Relaxed structures from a DFT study of Hf in place of Zr at the 180° domain wall on (010) in polar orthorhombic (Pca21) Hf0.5Zr0.5O2

They can include metastable forms and reference structures, such as a clean host or a free molecule. Learned potentials proposed many of the starting structures, and made any amorphous part.

The defect with the wall at one place (Hf37O144Zr35), relaxed in r2SCAN+rVV10:
216
Lattice="5.0629 5.2509 0 -5.0629 5.2509 0 -0.0001 0.0004 45.5355" pbc="T T T"
O -1.255 4.108 0.011
O 3.807 4.108 0.01
O -3.806 6.323 0.014
O 1.257 6.323 0.014
Hf 0.048 2.564 1.205
Zr -2.44 5.352 1.231
Zr 2.623 5.352 1.231
Hf 0.048 7.814 1.205
O 1.772 1.962 2.236
O 1.773 7.213 2.236
O -0.755 0.821 2.276
O -0.755 6.072 2.276
O -0.831 3.48 2.79
O -3.365 4.552 2.839
O 1.698 4.552 2.84
O -0.832 8.731 2.789
Zr -2.544 2.805 3.881
Zr 2.519 2.805 3.881
Hf -0.015 5.144 3.9
Hf -0.015 10.395 3.901
O -1.253 1.471 4.899
O -3.8 6.483 4.897
O 1.263 6.483 4.897
O -1.253 6.722 4.899
O 1.262 3.866 5.25
O -1.252 4.086 5.249
O 3.811 4.086 5.248
O 1.262 9.117 5.25
Hf 0 2.507 6.253
Zr -2.529 5.443 6.26
Zr 2.533 5.444 6.26
Hf 0 7.757 6.253
O 1.805 1.981 7.245
O 1.806 7.232 7.245
O -0.716 0.769 7.272
O -0.716 6.02 7.272
O -0.716 3.395 7.929
O -0.716 8.646 7.929
O -3.258 4.606 7.956
O 1.805 4.606 7.956
Zr -2.53 2.818 8.941
Zr 2.533 2.818 8.941
Hf 0 5.132 8.948
Hf 0 10.383 8.948
O -1.253 1.461 9.952
O -3.801 6.492 9.951
O 1.262 6.492 9.951
O -1.253 6.712 9.952
O 1.263 3.858 10.304
O -1.254 4.096 10.302
O 3.809 4.096 10.302
O 1.263 9.109 10.304
Hf -0.016 2.519 11.301
Zr -2.545 5.431 11.32
Zr 2.518 5.431 11.32
Hf -0.016 7.77 11.301
O 1.698 1.927 12.361
O -0.832 6.105 12.411
O 4.231 6.105 12.411
O 1.698 7.178 12.361
O -0.756 3.447 12.925
O -0.756 8.697 12.925
O -3.291 4.588 12.965
O 1.772 4.588 12.966
Zr -2.443 2.728 13.971
Zr 2.62 2.727 13.971
Hf 0.046 5.19 13.996
Hf 0.046 10.44 13.996
O -1.257 1.483 15.191
O 1.255 3.699 15.187
O -1.26 4.186 15.225
O 3.803 4.186 15.225
O -3.81 6.402 15.222
O 1.252 6.402 15.222
O -1.257 6.734 15.19
O 1.255 8.949 15.187
Hf -0.052 2.696 16.417
Zr -2.626 5.157 16.442
Zr 2.437 5.157 16.442
Hf -0.052 7.947 16.417
O -1.78 3.295 17.445
O -1.78 8.546 17.445
O 0.748 4.44 17.486
O 0.748 9.691 17.485
O 0.825 1.781 18.003
O 0.825 7.032 18.004
O -1.705 5.956 18.053
O 3.358 5.957 18.053
Hf 0.011 0.116 19.112
Hf 0.011 5.367 19.112
Zr -2.522 7.704 19.094
Zr 2.541 7.704 19.093
O 1.249 3.79 20.108
O -1.268 4.024 20.105
O 3.796 4.024 20.105
O 1.249 9.041 20.108
O -1.266 1.389 20.463
O -3.814 6.427 20.462
O 1.249 6.427 20.462
O -1.266 6.64 20.463
Hf -0.006 2.755 21.463
Zr -2.539 5.063 21.47
Zr 2.524 5.064 21.47
Hf -0.006 8.006 21.463
O -1.825 3.269 22.446
O -1.824 8.521 22.446
O 0.697 4.499 22.473
O 0.697 9.75 22.472
O 0.704 1.87 23.147
O 0.704 7.122 23.147
O -1.817 5.897 23.174
O 3.246 5.896 23.175
Hf 0.004 0.134 24.162
Hf 0.005 5.386 24.161
Zr -2.529 7.684 24.153
Zr 2.534 7.684 24.155
O 1.256 3.814 25.136
O -1.26 4 25.134
O 3.802 3.999 25.137
O 1.255 9.067 25.138
O -1.259 1.373 25.528
O -3.806 6.442 25.525
O 1.257 6.442 25.526
O -1.26 6.624 25.528
Hf 0.005 2.761 26.502
Zr -2.528 5.059 26.509
Zr 2.533 5.055 26.51
Hf -0.002 8.014 26.504
O -1.825 3.269 27.481
O 0.685 4.512 27.5
O -1.835 8.518 27.489
O 0.692 9.758 27.504
O 0.709 1.885 28.197
O -1.832 5.9 28.225
O 3.243 5.898 28.218
O 0.697 7.132 28.195
Hf 0.006 0.137 29.198
Hf 0.005 5.39 29.197
Hf -2.53 7.674 29.196
Zr 2.538 7.682 29.193
O 1.266 3.813 30.161
O -1.254 3.997 30.17
O 3.803 3.988 30.158
O 1.26 9.07 30.171
O -1.253 1.369 30.567
O -3.797 6.448 30.558
O 1.26 6.442 30.563
O -1.26 6.628 30.56
Hf 0.009 2.764 31.534
Zr -2.525 5.057 31.543
Zr 2.539 5.053 31.539
Hf 0.006 8.012 31.533
O -1.824 3.266 32.514
O 0.697 4.505 32.536
O -1.824 8.517 32.514
O 0.695 9.758 32.538
O 0.696 1.88 33.229
O 0.694 7.131 33.23
O -1.824 5.891 33.256
O 3.237 5.89 33.256
Hf 0.005 0.137 34.235
Hf 0.007 5.388 34.234
Zr -2.526 7.682 34.229
Zr 2.537 7.682 34.227
O 1.261 3.817 35.209
O -1.255 3.998 35.209
O 3.807 3.998 35.21
O 1.261 9.068 35.209
O -1.256 1.374 35.601
O -3.802 6.442 35.599
O 1.26 6.442 35.6
O -1.255 6.624 35.601
Hf 0.008 2.76 36.575
Zr -2.524 5.058 36.583
Zr 2.538 5.058 36.583
Hf 0.008 8.011 36.575
O -1.813 3.271 37.562
O 0.708 4.496 37.589
O -1.813 8.522 37.562
O 0.708 9.747 37.589
O 0.7 1.873 38.264
O -1.821 5.895 38.291
O 3.242 5.895 38.291
O 0.7 7.125 38.264
Hf -0.002 0.129 39.273
Hf -0.003 5.38 39.273
Zr -2.535 7.689 39.267
Zr 2.528 7.689 39.267
O 1.252 3.801 40.274
O -1.263 4.014 40.273
O 3.8 4.014 40.273
O 1.252 9.052 40.275
O -1.264 1.398 40.631
O -3.811 6.416 40.629
O 1.252 6.416 40.629
O -1.264 6.648 40.631
Hf 0.014 2.741 41.624
Zr -2.519 5.077 41.643
Zr 2.543 5.077 41.643
Hf 0.014 7.992 41.624
O -1.703 3.33 42.683
O -4.236 4.406 42.733
O 0.827 4.406 42.733
O -1.703 8.581 42.683
O 0.75 1.814 43.251
O -1.777 5.919 43.291
O 3.286 5.92 43.291
O 0.75 7.065 43.251
Hf -0.05 0.07 44.32
Zr 2.439 2.53 44.295
Hf -0.05 5.32 44.321
Zr 2.439 7.781 44.295
O -1.258 1.56 45.512
O 1.253 3.775 45.513
O -1.258 6.811 45.512
O 1.253 9.027 45.513

The defect with the wall at one place (Hf37O144Zr35), relaxed in r2SCAN+rVV10:
216
Lattice="5.0629 5.2509 0 -5.0629 5.2509 0 -0.0001 0.0004 45.5355" pbc="T T T"
O -1.298 4.099 0.022
O 3.765 4.099 0.022
O -3.848 6.314 0.024
O 1.215 6.314 0.024
Hf 0.006 2.554 1.216
Zr -2.483 5.344 1.242
Zr 2.581 5.344 1.242
Hf 0.006 7.805 1.216
O 1.734 1.955 2.245
O 1.734 7.206 2.245
O -0.794 6.06 2.285
O 4.269 6.06 2.284
O -0.871 3.469 2.803
O -0.871 8.72 2.803
O -3.404 4.544 2.852
O 1.659 4.544 2.852
Zr -2.587 2.797 3.893
Zr 2.476 2.797 3.893
Hf -0.057 5.133 3.912
Hf -0.057 10.384 3.912
O -1.295 1.459 4.907
O -3.842 6.477 4.905
O 1.221 6.477 4.904
O -1.295 6.71 4.907
O 1.22 3.86 5.262
O -1.295 4.074 5.261
O 3.768 4.074 5.261
O 1.22 9.111 5.262
Hf -0.04 2.494 6.263
Zr -2.57 5.436 6.269
Zr 2.493 5.437 6.269
Hf -0.04 7.745 6.263
O 1.778 1.979 7.245
O 1.779 7.231 7.245
O -0.742 6.001 7.272
O 4.321 6.001 7.272
O -0.75 3.378 7.946
O -0.751 8.63 7.946
O -3.292 4.603 7.974
O 1.77 4.603 7.973
Zr -2.58 2.816 8.955
Zr 2.483 2.817 8.952
Hf -0.051 5.114 8.961
Hf -0.049 10.366 8.961
O -1.301 1.434 9.937
O -3.847 6.501 9.937
O 1.215 6.5 9.934
O -1.302 6.686 9.935
O 1.214 3.876 10.327
O -1.302 4.057 10.325
O 3.76 4.059 10.324
O 1.213 9.126 10.327
Hf -0.044 2.487 11.303
Zr -2.578 5.445 11.31
Zr 2.483 5.442 11.308
Hf -0.051 7.739 11.302
O 1.788 1.982 12.289
O -0.731 5.989 12.298
O 4.325 5.994 12.304
O 1.779 7.231 12.282
O -0.744 3.369 12.994
O -3.289 4.603 13.018
O 1.785 4.6 13.024
O -0.755 8.616 12.996
Zr -2.584 2.819 13.992
Hf 2.484 2.826 13.996
Hf -0.05 5.111 13.997
Hf -0.052 10.364 13.998
O 1.214 1.262 14.958
O -1.306 1.43 14.97
O 1.208 6.503 14.971
O -1.312 6.688 14.959
O 1.213 3.873 15.359
O -1.306 4.058 15.363
O 3.75 4.052 15.358
O 1.207 9.132 15.366
Hf -0.052 2.489 16.333
Zr -2.585 5.448 16.339
Zr 2.479 5.444 16.343
Hf -0.056 7.738 16.333
O 1.779 1.986 17.313
O -0.742 5.996 17.336
O 4.324 5.994 17.337
O 1.778 7.236 17.314
O -0.739 3.37 18.03
O -0.742 8.622 18.029
O -3.282 4.612 18.056
O 1.779 4.611 18.056
Zr -2.582 2.819 19.027
Zr 2.48 2.819 19.028
Hf -0.053 5.114 19.034
Hf -0.051 10.364 19.034
O -1.305 1.433 20.009
O -3.852 6.503 20.009
O 1.21 6.503 20.008
O -1.305 6.684 20.009
O 1.21 3.877 20.401
O -1.306 4.06 20.399
O 3.757 4.06 20.399
O 1.21 9.127 20.401
Hf -0.054 2.49 21.375
Zr -2.584 5.442 21.383
Zr 2.479 5.442 21.383
Hf -0.053 7.741 21.375
O 1.767 1.979 22.361
O -0.754 6.004 22.388
O 4.309 6.004 22.388
O 1.767 7.23 22.362
O -0.746 3.376 23.064
O -3.288 4.606 23.09
O 1.775 4.606 23.09
O -0.746 8.627 23.064
Zr -2.574 2.812 24.067
Zr 2.489 2.812 24.067
Hf -0.044 5.12 24.073
Hf -0.044 10.371 24.073
O -1.298 1.449 25.074
O -3.846 6.486 25.073
O 1.216 6.486 25.073
O -1.298 6.7 25.074
O 1.217 3.852 25.43
O -1.299 4.085 25.428
O 3.764 4.085 25.428
O 1.217 9.103 25.431
Hf -0.06 2.508 26.424
Zr -2.59 5.423 26.443
Zr 2.473 5.423 26.443
Hf -0.061 7.759 26.424
O 1.655 1.919 27.483
O -0.874 6.094 27.532
O 4.189 6.094 27.532
O 1.655 7.17 27.483
O -0.798 3.435 28.05
O -3.333 4.58 28.09
O 1.73 4.58 28.09
O -0.798 8.686 28.05
Zr -2.486 2.718 29.095
Zr 2.577 2.718 29.095
Hf 0.003 5.179 29.12
Hf 0.003 10.43 29.12
O -1.299 1.474 30.313
O 1.211 3.688 30.311
O -1.304 4.176 30.349
O 3.759 4.177 30.349
O -3.853 6.392 30.345
O 1.21 6.392 30.344
O -1.299 6.724 30.313
O 1.211 8.94 30.311
Hf -0.095 2.685 31.541
Hf -0.095 7.936 31.541
Zr -2.669 5.147 31.566
Zr 2.394 5.147 31.566
O -1.819 3.287 32.571
O 0.708 4.427 32.611
O -1.819 8.538 32.571
O 0.709 9.678 32.611
O 0.786 1.768 33.124
O 0.786 7.019 33.124
O -1.744 5.948 33.174
O 3.319 5.948 33.174
Hf -0.032 0.105 34.236
Hf -0.032 5.356 34.236
Zr -2.566 7.695 34.217
Zr 2.497 7.695 34.217
O 1.206 3.778 35.234
O -1.31 4.017 35.232
O 3.753 4.017 35.232
O 1.206 9.029 35.234
O -1.309 1.383 35.584
O -3.857 6.413 35.584
O 1.206 6.413 35.583
O -1.309 6.634 35.584
Hf -0.047 2.742 36.589
Zr -2.58 5.056 36.596
Zr 2.483 5.057 36.596
Hf -0.047 7.993 36.589
O -1.852 3.268 37.58
O 0.669 4.48 37.607
O -1.852 8.519 37.581
O 0.669 9.731 37.607
O 0.67 1.854 38.264
O -1.852 5.894 38.291
O 3.212 5.894 38.291
O 0.67 7.105 38.264
Hf -0.046 0.117 39.284
Hf -0.046 5.368 39.283
Zr -2.579 7.682 39.277
Zr 2.484 7.682 39.277
O 1.206 3.788 40.287
O -1.308 4.009 40.286
O 3.755 4.009 40.287
O 1.206 9.039 40.288
O -1.309 1.391 40.639
O -3.856 6.404 40.637
O 1.207 6.404 40.637
O -1.309 6.642 40.639
Hf -0.031 2.731 41.636
Hf -0.031 7.981 41.636
Zr -2.564 5.07 41.655
Zr 2.499 5.07 41.656
O -1.743 3.323 42.697
O 0.786 4.395 42.746
O -1.743 8.574 42.697
O 0.787 9.646 42.746
O 0.711 1.802 43.26
O -1.817 5.913 43.3
O 3.246 5.913 43.3
O 0.711 7.053 43.26
Zr 2.397 2.522 44.306
Hf -0.092 5.311 44.332
Hf 4.971 5.311 44.332
Zr 2.396 7.773 44.306
O -1.3 1.552 45.522
O 1.211 3.767 45.525
O -1.3 6.802 45.522
O 1.211 9.018 45.525

The defect with the wall at one place (Hf37O144Zr35), relaxed in r2SCAN+rVV10:
216
Lattice="5.0629 5.2509 0 -5.0629 5.2509 0 -0.0001 0.0004 45.5355" pbc="T T T"
O -1.257 4.108 0.01
O 3.805 4.108 0.009
O -3.807 6.324 0.013
O 1.255 6.324 0.013
Hf 0.046 2.564 1.204
Zr -2.442 5.353 1.23
Zr 2.621 5.353 1.23
Hf 0.046 7.816 1.204
O 1.77 1.963 2.235
O 1.77 7.214 2.235
O -0.758 0.822 2.275
O -0.758 6.073 2.275
O -0.834 3.481 2.788
O -3.368 4.553 2.838
O 1.695 4.553 2.838
O -0.835 8.732 2.788
Zr -2.547 2.806 3.881
Zr 2.516 2.806 3.881
Hf -0.018 5.145 3.9
Hf -0.018 10.395 3.9
O -1.256 1.471 4.898
O -3.803 6.484 4.896
O 1.26 6.484 4.896
O -1.256 6.722 4.898
O 1.259 3.867 5.248
O -1.256 4.087 5.247
O 3.807 4.087 5.247
O 1.259 9.118 5.248
Hf -0.003 2.507 6.253
Zr -2.533 5.444 6.259
Zr 2.53 5.444 6.26
Hf -0.003 7.758 6.253
O 1.803 1.981 7.244
O 1.803 7.232 7.244
O -0.719 0.769 7.271
O -0.719 6.02 7.271
O -0.719 3.395 7.928
O -0.719 8.646 7.928
O -3.261 4.607 7.955
O 1.802 4.607 7.955
Zr -2.533 2.818 8.941
Zr 2.53 2.818 8.941
Hf -0.003 5.132 8.947
Hf -0.003 10.383 8.947
O -1.256 1.461 9.952
O -3.804 6.491 9.95
O 1.259 6.491 9.95
O -1.256 6.712 9.951
O 1.259 3.858 10.303
O -1.257 4.097 10.301
O 3.806 4.097 10.301
O 1.259 9.109 10.303
Hf -0.019 2.519 11.301
Zr -2.548 5.431 11.319
Zr 2.515 5.431 11.319
Hf -0.019 7.77 11.301
O 1.695 1.927 12.36
O -0.835 6.106 12.41
O 4.228 6.106 12.411
O 1.695 7.178 12.36
O -0.761 3.447 12.924
O -0.761 8.698 12.925
O -3.296 4.588 12.964
O 1.767 4.588 12.965
Zr -2.446 2.728 13.971
Zr 2.616 2.728 13.971
Hf 0.042 5.189 13.996
Hf 0.043 10.44 13.996
O -1.26 1.483 15.19
O 1.25 3.699 15.187
O -1.265 4.186 15.225
O 3.798 4.186 15.225
O -3.814 6.401 15.221
O 1.249 6.401 15.222
O -1.26 6.734 15.19
O 1.251 8.949 15.187
Hf -0.056 2.696 16.417
Zr -2.63 5.156 16.443
Zr 2.433 5.157 16.442
Hf -0.056 7.946 16.417
O -1.781 3.295 17.447
O -1.78 8.547 17.447
O 0.747 4.439 17.487
O 0.747 9.69 17.486
O 0.823 1.779 18.002
O 0.823 7.03 18.003
O -1.706 5.957 18.053
O 3.356 5.957 18.054
Hf 0.009 0.115 19.113
Hf 0.01 5.367 19.113
Zr -2.525 7.703 19.093
Zr 2.538 7.704 19.096
O 1.247 3.789 20.108
O -1.27 4.026 20.106
O 3.792 4.024 20.108
O 1.246 9.041 20.11
O -1.266 1.391 20.464
O -3.815 6.426 20.461
O 1.248 6.427 20.462
O -1.268 6.641 20.464
Hf -0.005 2.755 21.465
Zr -2.539 5.066 21.47
Zr 2.522 5.063 21.472
Hf -0.012 8.008 21.466
O -1.821 3.276 22.448
O 0.69 4.508 22.465
O -1.829 8.524 22.457
O 0.697 9.754 22.47
O 0.719 1.878 23.148
O 0.71 7.125 23.145
O -1.821 5.908 23.177
O 3.255 5.904 23.17
Hf 0.009 0.135 24.158
Hf 0.006 5.389 24.157
Hf -2.528 7.678 24.155
Zr 2.54 7.685 24.152
O 1.268 3.812 25.122
O -1.253 4.001 25.132
O 3.804 3.991 25.12
O 1.262 9.07 25.132
O -1.253 1.371 25.525
O -3.796 6.449 25.518
O 1.261 6.442 25.522
O -1.258 6.63 25.519
Hf 0.011 2.764 26.493
Zr -2.524 5.058 26.504
Zr 2.54 5.054 26.5
Hf 0.007 8.013 26.495
O -1.824 3.265 27.473
O 0.697 4.506 27.497
O -1.825 8.516 27.472
O 0.694 9.759 27.496
O 0.698 1.881 28.19
O -1.823 5.891 28.217
O 3.238 5.89 28.216
O 0.696 7.132 28.191
Hf 0.009 0.138 29.195
Hf 0.01 5.388 29.195
Zr -2.523 7.682 29.189
Zr 2.54 7.682 29.188
O 1.264 3.819 30.167
O -1.252 3.997 30.165
O 3.81 3.997 30.166
O 1.263 9.07 30.166
O -1.252 1.371 30.562
O -3.799 6.445 30.56
O 1.264 6.444 30.56
O -1.252 6.622 30.562
Hf 0.009 2.763 31.534
Zr -2.523 5.056 31.54
Zr 2.54 5.056 31.541
Hf 0.01 8.014 31.533
O -1.823 3.265 32.511
O 0.698 4.505 32.538
O -1.823 8.516 32.512
O 0.698 9.756 32.538
O 0.697 1.879 33.228
O 0.697 7.13 33.228
O -1.823 5.89 33.255
O 3.24 5.89 33.255
Hf 0.007 0.137 34.234
Hf 0.007 5.388 34.234
Zr -2.525 7.682 34.227
Zr 2.538 7.682 34.227
O 1.261 3.817 35.209
O -1.255 3.998 35.207
O 3.808 3.998 35.208
O 1.261 9.068 35.209
O -1.255 1.374 35.6
O -3.801 6.441 35.598
O 1.261 6.441 35.598
O -1.255 6.625 35.6
Hf 0.008 2.76 36.574
Zr -2.524 5.058 36.582
Zr 2.539 5.058 36.582
Hf 0.008 8.011 36.574
O -1.814 3.271 37.56
O 0.707 4.496 37.588
O -1.814 8.522 37.561
O 0.707 9.747 37.588
O 0.7 1.873 38.263
O -1.821 5.895 38.289
O 3.242 5.895 38.289
O 0.7 7.124 38.263
Hf -0.004 0.129 39.272
Hf -0.004 5.38 39.272
Zr -2.537 7.689 39.266
Zr 2.526 7.689 39.266
O 1.25 3.801 40.273
O -1.265 4.014 40.272
O 3.798 4.014 40.272
O 1.25 9.052 40.273
O -1.265 1.398 40.63
O -3.812 6.416 40.627
O 1.251 6.416 40.627
O -1.265 6.649 40.63
Hf 0.013 2.741 41.623
Zr -2.521 5.077 41.642
Zr 2.542 5.077 41.642
Hf 0.013 7.992 41.623
O -1.705 3.33 42.681
O -4.238 4.406 42.731
O 0.825 4.407 42.731
O -1.705 8.581 42.681
O 0.749 1.814 43.25
O -1.778 5.92 43.29
O 3.285 5.92 43.29
O 0.749 7.065 43.25
Hf -0.051 0.07 44.32
Zr 2.437 2.531 44.294
Hf -0.052 5.321 44.32
Zr 2.437 7.782 44.294
O -1.26 1.561 45.51
O 1.251 3.776 45.512
O -1.26 6.812 45.51
O 1.251 9.027 45.512

The defect with the wall at one place (Hf37O144Zr35), relaxed in r2SCAN+rVV10:
216
Lattice="5.0629 5.2509 0 -5.0629 5.2509 0 -0.0001 0.0004 45.5355" pbc="T T T"
O -1.257 4.107 0.01
O 3.806 4.107 0.01
O -3.808 6.323 0.013
O 1.255 6.323 0.013
Hf 0.047 2.562 1.204
Zr -2.442 5.352 1.23
Zr 2.621 5.352 1.23
Hf 0.047 7.813 1.204
O 1.773 1.962 2.234
O 1.773 7.213 2.234
O -0.755 0.819 2.274
O -0.755 6.07 2.274
O -0.832 3.477 2.79
O -3.366 4.552 2.84
O 1.697 4.552 2.84
O -0.832 8.728 2.79
Zr -2.547 2.805 3.881
Zr 2.516 2.805 3.881
Hf -0.018 5.142 3.9
Hf -0.018 10.392 3.9
O -1.256 1.468 4.896
O -3.802 6.484 4.893
O 1.261 6.484 4.893
O -1.256 6.719 4.896
O -1.256 4.082 5.249
O 3.807 4.082 5.249
O 1.259 3.867 5.25
O 1.259 9.118 5.25
Hf -0.001 2.503 6.251
Zr -2.531 5.444 6.258
Zr 2.532 5.444 6.258
Hf -0.001 7.754 6.251
O 1.815 1.986 7.235
O 1.816 7.237 7.235
O -0.705 0.759 7.261
O -0.705 6.01 7.261
O -0.713 3.387 7.934
O -0.713 8.638 7.934
O -3.255 4.61 7.961
O 1.808 4.61 7.961
Zr -2.541 2.823 8.941
Zr 2.521 2.823 8.941
Hf -0.011 5.123 8.949
Hf -0.011 10.374 8.949
O -1.264 1.443 9.927
O -3.81 6.506 9.926
O 1.253 6.506 9.926
O -1.263 6.694 9.927
O 1.253 3.881 10.314
O -1.264 4.068 10.312
O 3.799 4.068 10.312
O 1.253 9.132 10.314
Hf -0.011 2.497 11.291
Zr -2.542 5.448 11.299
Zr 2.521 5.448 11.299
Hf -0.011 7.748 11.291
O -0.713 0.76 12.306
O 1.808 1.984 12.279
O -0.713 6.012 12.306
O 1.808 7.235 12.279
O -0.707 3.384 12.979
O -3.249 4.611 13.005
O 1.814 4.61 13.005
O -0.707 8.635 12.979
Zr -2.533 2.818 13.983
Zr 2.53 2.817 13.983
Hf -0.002 5.127 13.989
Hf -0.002 10.378 13.989
O -1.256 1.456 14.99
O -3.804 6.491 14.989
O 1.258 6.492 14.989
O -1.256 6.707 14.992
O 1.258 3.857 15.347
O -1.258 4.092 15.344
O 3.805 4.092 15.345
O 1.259 9.108 15.347
Hf -0.021 2.515 16.342
Hf -0.02 7.766 16.342
Zr -2.549 5.429 16.36
Zr 2.514 5.43 16.358
O 1.695 1.926 17.4
O 4.23 6.099 17.448
O 1.696 7.177 17.399
O -0.835 6.102 17.452
O -0.759 3.441 17.968
O -3.294 4.587 18.008
O 1.77 4.585 18.006
O -0.756 8.692 17.97
Zr -2.451 2.727 19.015
Zr 2.616 2.726 19.011
Hf 0.045 5.187 19.036
Hf 0.043 10.439 19.037
O -1.261 1.484 20.233
O 1.25 3.698 20.227
O -1.264 6.734 20.239
O 1.248 8.952 20.232
O -1.266 4.186 20.262
O 3.796 4.186 20.265
O -3.816 6.403 20.262
O 1.248 6.404 20.257
Hf -0.055 2.698 21.459
Zr -2.625 5.162 21.479
Zr 2.433 5.159 21.481
Hf -0.066 7.956 21.462
O -1.782 3.306 22.485
O 0.732 4.457 22.511
O -1.79 8.556 22.495
O 0.744 9.704 22.521
O 0.833 1.8 23.05
O 0.823 7.042 23.043
O -1.716 5.969 23.1
O 3.363 5.969 23.086
Hf 0.012 0.121 24.148
Hf 0.01 5.373 24.147
Hf -2.521 7.697 24.137
Zr 2.543 7.707 24.13
O 1.258 3.788 25.129
O -1.262 4.026 25.141
O 3.794 4.017 25.129
O 1.252 9.047 25.142
O -1.261 1.388 25.499
O -3.804 6.435 25.492
O 1.252 6.428 25.497
O -1.265 6.647 25.495
Hf 0.001 2.759 26.493
Zr -2.535 5.065 26.504
Zr 2.53 5.062 26.499
Hf -0.002 8.007 26.495
O -1.82 3.271 27.478
O 0.7 4.502 27.5
O -1.822 8.522 27.477
O 0.697 9.754 27.501
O 0.708 1.874 28.179
O -1.813 5.898 28.207
O 3.248 5.897 28.206
O 0.706 7.125 28.18
Hf 0.008 0.137 29.193
Hf 0.01 5.387 29.192
Zr -2.523 7.685 29.186
Zr 2.54 7.684 29.185
O 1.262 3.818 30.167
O -1.254 4 30.166
O 3.808 4 30.166
O 1.262 9.068 30.167
O -1.254 1.373 30.559
O -3.801 6.444 30.557
O 1.262 6.443 30.557
O -1.254 6.624 30.559
Hf 0.007 2.763 31.533
Zr -2.525 5.058 31.539
Zr 2.538 5.058 31.54
Hf 0.008 8.014 31.533
O -1.823 3.266 32.512
O 0.698 4.505 32.538
O -1.823 8.517 32.512
O 0.697 9.756 32.538
O 0.697 1.879 33.227
O 0.697 7.13 33.227
O -1.823 5.892 33.254
O 3.24 5.892 33.254
Hf 0.007 0.137 34.233
Hf 0.007 5.388 34.233
Zr -2.526 7.683 34.226
Zr 2.537 7.684 34.226
O 1.26 3.817 35.209
O -1.256 3.999 35.208
O 3.807 3.999 35.208
O 1.26 9.068 35.209
O -1.256 1.375 35.6
O -3.803 6.442 35.598
O 1.26 6.442 35.598
O -1.256 6.626 35.6
Hf 0.007 2.761 36.574
Zr -2.525 5.059 36.582
Zr 2.538 5.059 36.581
Hf 0.007 8.012 36.574
O -1.813 3.272 37.561
O 0.708 4.497 37.588
O -1.813 8.523 37.561
O 0.708 9.748 37.588
O 0.7 1.874 38.263
O -1.821 5.896 38.289
O 3.242 5.896 38.289
O 0.7 7.125 38.263
Hf -0.003 0.13 39.272
Hf -0.003 5.381 39.272
Zr -2.536 7.69 39.266
Zr 2.527 7.69 39.266
O 1.251 3.801 40.273
O -1.264 4.015 40.273
O 3.799 4.015 40.272
O 1.251 9.052 40.273
O -1.265 1.399 40.63
O -3.812 6.416 40.627
O 1.251 6.416 40.627
O -1.265 6.649 40.63
Hf 0.013 2.742 41.623
Zr -2.521 5.078 41.642
Zr 2.542 5.078 41.642
Hf 0.013 7.993 41.623
O -1.704 3.33 42.682
O -4.237 4.407 42.732
O 0.826 4.407 42.732
O -1.704 8.581 42.682
O 0.749 1.814 43.25
O -1.778 5.92 43.29
O 3.285 5.92 43.29
O 0.749 7.065 43.25
Hf -0.052 0.07 44.319
Zr 2.438 2.53 44.294
Hf -0.052 5.32 44.32
Zr 2.437 7.781 44.294
O -1.26 1.56 45.511
O 1.251 3.775 45.513
O -1.26 6.811 45.511
O 1.252 9.026 45.513
